Relaxed point defects in Li3VO4 (Pmn21)

Each is one defect in a periodic cell, named by the atoms that it adds and removes. Nearby atoms may have rearranged, and its site needn't be the most stable one. Unless it was free, the lattice is the bulk crystal's, which may come from another functional.

One O vacancy (Li48O63V16), relaxed in r2SCAN:
127
Lattice="-6.2856 0 9.8464 0 0 19.6928 12.5711 10.8248 -9.8464" pbc="T T T"
Li 7.847 7.206 -4.925
Li 9.428 9.92 -4.924
O 8.017 7.14 -2.961
O 9.428 10.113 -2.958
Li 6.285 6.32 -2.466
Li 7.884 9.024 -2.455
O 6.285 6.119 -0.499
O 7.699 9.094 -0.496
Li 1.553 1.795 0.033
Li 3.143 4.504 -0.006
Li 4.73 7.21 -0.012
Li 7.841 7.207 -0.004
V 6.28 9.905 0.029
Li 9.428 9.916 0.039
O 6.27 9.884 1.737
O 1.679 1.755 2.04
O 3.143 4.708 1.963
O 4.556 7.145 1.953
O 8.014 7.134 1.957
O 9.428 10.05 2.057
Li 6.285 6.318 2.45
Li -0.009 0.895 2.457
Li 1.587 3.624 2.463
V 3.143 6.335 2.495
Li 4.69 9.024 2.453
Li 7.856 9.019 2.461
O 3.143 6.349 4.205
O -0.015 0.696 4.43
O 1.413 3.703 4.428
O 6.288 6.13 4.429
O 4.856 9.085 4.421
O 7.675 9.076 4.427
Li 1.487 1.828 4.831
Li -1.566 1.797 4.92
Li 3.143 4.517 4.918
Li 4.724 7.206 4.921
Li 7.836 7.196 4.919
Li 9.428 9.779 4.856
V -0.007 4.502 4.964
V 6.266 9.893 4.968
O -0.008 4.481 6.673
O 6.272 9.883 6.677
O 1.735 1.722 6.794
O 9.428 10.111 6.808
O -1.73 1.731 6.877
O 3.143 4.697 6.89
O 4.554 7.14 6.886
O 8.017 7.141 6.879
V -3.143 0.918 7.421
Li -0.005 0.906 7.365
Li -1.59 3.609 7.386
Li 1.585 3.608 7.36
V 3.143 6.326 7.426
Li 6.286 6.32 7.38
Li 4.687 9.024 7.391
Li 7.871 9.025 7.363
O -3.143 0.935 9.129
O 3.143 6.341 9.134
O 0.002 0.711 9.344
O -1.414 3.677 9.349
O 1.411 3.672 9.33
O 6.286 6.119 9.347
O 7.703 9.095 9.324
O 4.872 9.094 9.35
Li 1.562 1.792 9.829
Li 3.143 4.497 9.835
Li 4.73 7.207 9.843
Li 7.841 7.21 9.835
Li 9.428 9.924 9.822
Li -1.553 1.795 9.879
V 0.002 4.489 9.879
V 6.291 9.905 9.875
O 0.007 4.482 11.588
O 6.301 9.884 11.583
O 1.735 1.728 11.792
O 3.143 4.696 11.813
O 4.557 7.134 11.803
O 8.015 7.145 11.8
O 9.428 10.114 11.796
O -1.679 1.755 11.886
V -3.143 0.914 12.204
Li 0.009 0.895 12.303
Li -1.587 3.624 12.309
Li 1.585 3.61 12.298
V 3.143 6.327 12.344
Li 6.286 6.318 12.296
Li 4.715 9.019 12.307
Li 7.881 9.024 12.299
O 3.143 6.347 14.055
O 0.015 0.696 14.277
O -1.413 3.703 14.274
O 1.411 3.68 14.263
O 6.283 6.13 14.276
O 4.896 9.076 14.274
O 7.715 9.085 14.268
Li -1.487 1.828 14.677
Li 1.566 1.797 14.766
V 0.007 4.502 14.811
Li 3.143 4.504 14.759
Li 4.735 7.196 14.765
V 6.305 9.893 14.815
O 0.008 4.481 16.519
O 6.299 9.883 16.523
O -1.735 1.722 16.64
O 1.73 1.731 16.723
O 3.143 4.698 16.734
O 4.555 7.141 16.725
V -3.143 0.913 17.199
Li 0.005 0.906 17.211
Li -1.585 3.608 17.207
Li 1.59 3.609 17.232
Li 4.7 9.025 17.209
V 3.143 6.327 17.266
O -3.143 0.934 18.91
O 3.143 6.344 18.975
O -0.002 0.711 19.191
O -1.411 3.672 19.176
O 1.414 3.677 19.196
O 4.869 9.095 19.171
Li -1.562 1.792 19.675
V -0.002 4.489 19.726
O -0.007 4.482 21.434
O -1.735 1.728 21.638
Li -1.585 3.61 22.144
V -3.143 0.916 22.185
O -3.143 0.93 23.894
O -1.411 3.68 24.11
